Relaxed crystal structures

Li2Cd3Cl8 (C2/m), relaxed in r2SCAN:
{"group": "C2/m", "cell": {"a": 12.89, "b": 7.744, "c": 6.635, "beta": 110.62}, "sites": [["Li", "4i", 0.3291, 0, 0.8741], ["Cd", "2a", 0, 0, 0], ["Cd", "4h", 0, 0.2623, 0.5], ["Cl", "4i", 0.1222, 0, 0.7449], ["Cl", "4i", 0.3741, 0, 0.2553], ["Cl", "8j", 0.1192, 0.2396, 0.2559]]}

NaLiCl2 (P3m1), relaxed in r2SCAN:
{"group": "P3m1", "cell": {"a": 3.941, "c": 6.517}, "sites": [["Li", "1a", 0, 0, 0.646], ["Na", "1c", "2/3", "1/3", 0.1992], ["Cl", "1a", 0, 0, -0.0082], ["Cl", "1b", "1/3", "2/3", 0.4923]]}

Li6MgCl8 (P-42m), relaxed in r2SCAN:
{"group": "P-42m", "cell": {"a": 5.48, "c": 10.947}, "sites": [["Mg", "1a", 0, 0, 0], ["Li", "4m", 0, 0.5, 0.251], ["Li", "1c", 0, 0, 0.5], ["Li", "1b", 0.5, 0.5, 0.5], ["Cl", "4n", 0.2448, 0.2448, 0.1265], ["Cl", "4n", 0.2511, 0.2511, 0.6244]]}

Li22BeCl24 (P-42m), relaxed in r2SCAN:
{"group": "P-42m", "cell": {"a": 5.473, "c": 32.236}, "sites": [["Be", "1a", 0, 0, 0], ["Li", "4m", 0, 0.5, 0.0764], ["Li", "2g", 0, 0, 0.1603], ["Li", "2h", 0.5, 0.5, 0.1623], ["Li", "4m", 0, 0.5, 0.2459], ["Li", "2g", 0, 0, 0.3306], ["Li", "2h", 0.5, 0.5, 0.3307], ["Li", "4m", 0, 0.5, 0.4153], ["Li", "1c", 0, 0, 0.5], ["Li", "1b", 0.5, 0.5, 0.5], ["Cl", "4n", 0.2197, 0.2197, 0.0348], ["Cl", "4n", 0.2551, 0.2551, 0.8811], ["Cl", "4n", 0.2481, 0.2481, 0.2036], ["Cl", "4n", 0.2503, 0.2503, 0.7117], ["Cl", "4n", 0.2499, 0.2499, 0.373], ["Cl", "4n", 0.25, 0.25, 0.5423]]}

Li18BeCl20 (P-42m), relaxed in r2SCAN:
{"group": "P-42m", "cell": {"a": 5.475, "c": 26.76}, "sites": [["Be", "1a", 0, 0, 0], ["Li", "4m", 0, 0.5, 0.0919], ["Li", "2g", 0, 0, 0.1929], ["Li", "2h", 0.5, 0.5, 0.1954], ["Li", "4m", 0, 0.5, 0.2961], ["Li", "2g", 0, 0, 0.398], ["Li", "2h", 0.5, 0.5, 0.3981], ["Li", "2f", 0.5, 0, 0.5], ["Cl", "4n", 0.2196, 0.2196, 0.042], ["Cl", "4n", 0.2551, 0.2551, 0.8568], ["Cl", "4n", 0.2481, 0.2481, 0.2451], ["Cl", "4n", 0.2503, 0.2503, 0.6529], ["Cl", "4n", 0.2499, 0.2499, 0.449]]}

Li16BeCl18 (C222), relaxed in r2SCAN:
{"group": "C222", "cell": {"a": 48.039, "b": 5.477, "c": 5.477}, "sites": [["Be", "2a", 0, 0, 0], ["Li", "4f", 0.0512, 0, 0.5], ["Li", "4e", 0.5512, 0, 0], ["Li", "4e", 0.1074, 0, 0], ["Li", "4f", 0.6088, 0, 0.5], ["Li", "4f", 0.1649, 0, 0.5], ["Li", "4e", 0.6649, 0, 0], ["Li", "4e", 0.2216, 0, 0], ["Li", "4f", 0.7217, 0, 0.5], ["Cl", "8l", 0.0234, 0.2195, 0.2195], ["Cl", "8l", 0.9203, 0.2552, 0.2552], ["Cl", "8l", 0.1365, 0.2482, 0.2481], ["Cl", "8l", 0.8068, 0.2503, 0.2503], ["Cl", "4k", 0.25, 0.25, 0.2498]]}
